Relaxed point defects in Ba3Au2 (R-3)

Each is one defect in a periodic cell, named by the atoms that it adds and removes. Nearby atoms may have rearranged, and its site needn't be the most stable one. Unless it was free, the lattice is the bulk crystal's, which may come from another functional.

One Ba vacancy (Au24Ba35, net moment 0.8 μB), relaxed in r2SCAN:
59
Lattice="0 11.6214 6.5172 10.0645 -5.8107 6.5172 10.0645 5.8107 -6.5172" pbc="T T T"
Ba 10.077 5.897 -2.664
Au 11.305 2.924 -1.935
Au 6.885 6.467 -1.759
Au 12.202 8.352 -1.838
Ba 13.871 5.268 -1.519
Ba 8.719 9.435 -1.422
Ba 7.877 2.824 -1.306
Ba 0.022 0.048 0.021
Ba 5.056 8.765 0.025
Ba 6.579 -0.478 1.352
Ba 11.386 3.353 1.353
Ba 1.272 3.557 1.467
Ba 17.532 5.928 1.468
Ba 11.417 8.119 1.463
Ba 6.346 12.296 1.462
Ba 12.499 14.598 1.461
Ba 16.5 -0.618 1.564
Ba 7.458 5.936 1.566
Au 2.926 0.483 1.805
Au 14.042 6.031 1.806
Au 18.336 2.367 1.883
Au 3.955 6.033 1.885
Au 7.95 9.25 1.926
Au 13.255 11.03 1.923
Au 9.057 14.733 1.922
Au 13.185 0.435 1.981
Au 8.206 2.539 1.982
Ba 5.015 2.964 2.709
Ba 15.148 2.983 2.71
Ba 10.088 11.671 3.117
Ba 10.088 0.05 3.448
Ba 5.028 8.738 3.856
Ba 15.156 8.755 3.855
Au 11.116 -3.015 4.638
Au 6.919 0.689 4.639
Au 12.226 2.472 4.64
Au 11.967 9.182 4.583
Au 6.993 11.285 4.582
Au 16.221 5.686 4.68
Au 1.838 9.351 4.678
Au 6.132 5.689 4.757
Au 17.247 11.235 4.755
Ba 12.716 5.784 5.001
Ba 3.675 12.338 4.998
Ba 7.675 -2.88 5.1
Ba 13.83 -0.576 5.101
Ba 8.756 3.602 5.102
Ba 2.643 5.791 5.093
Ba 18.901 8.161 5.094
Ba 8.788 8.368 5.211
Ba 13.598 12.199 5.21
Ba 5.054 2.954 6.54
Ba 12.298 8.896 7.87
Ba 11.456 2.281 7.986
Ba 6.303 6.45 8.081
Au 13.291 5.25 8.325
Au 7.969 3.366 8.401
Au 8.873 8.797 8.498
Ba 10.098 5.821 9.224

One Au vacancy (Au23Ba36, net moment 0.4 μB), relaxed in r2SCAN:
59
Lattice="0 11.6214 6.5172 10.0645 -5.8107 6.5172 10.0645 5.8107 -6.5172" pbc="T T T"
Ba 10.069 5.823 -2.657
Au 11.086 2.687 -1.865
Au 6.846 6.412 -1.86
Au 12.215 8.3 -1.85
Ba 7.665 2.896 -1.474
Ba 8.702 9.38 -1.459
Ba 13.812 5.225 -1.443
Ba 20.075 -0.004 0.017
Ba 6.315 12.212 1.391
Ba 16.427 -0.681 1.476
Ba 1.251 3.517 1.476
Ba 11.322 3.501 1.458
Ba 7.439 5.868 1.468
Ba 17.49 5.858 1.48
Ba 11.453 8.061 1.467
Ba 12.475 14.604 1.463
Ba 6.379 -0.642 1.563
Au 8.235 2.26 1.802
Au 13.301 11.03 1.835
Au 2.861 0.449 1.875
Au 12.926 0.419 1.852
Au 18.295 2.27 1.877
Au 3.978 6.022 1.869
Au 14.048 6.006 1.868
Au 7.924 9.162 1.859
Au 8.973 14.685 1.866
Ba 5.029 2.922 2.649
Ba 10.113 11.612 2.634
Ba 15.085 2.886 2.662
Ba 10.052 -0.01 3.849
Ba 15.094 8.734 3.838
Ba 5.095 8.755 3.852
Au 16.147 5.618 4.64
Au 11.1 -3.093 4.661
Au 6.839 0.608 4.683
Au 12.202 2.454 4.653
Au 6.128 5.645 4.653
Au 1.839 9.348 4.661
Au 11.878 9.335 4.672
Au 17.233 11.195 4.663
Ba 13.808 -0.628 5.05
Ba 8.718 3.533 5.034
Ba 12.713 5.742 5.048
Ba 2.644 5.795 5.037
Ba 8.873 8.005 5.038
Ba 18.868 8.125 5.036
Ba 13.732 12.289 5.044
Ba 7.647 -2.954 5.065
Ba 3.574 12.304 5.077
Ba 5.05 2.935 6.499
Ba 15.081 2.868 6.506
Ba 10.076 11.587 6.522
Ba 11.418 2.252 7.988
Ba 6.319 6.447 7.975
Ba 12.483 8.74 7.988
Au 8.98 8.904 8.345
Au 7.924 3.346 8.359
Au 13.31 5.189 8.399
Ba 10.062 5.809 9.185
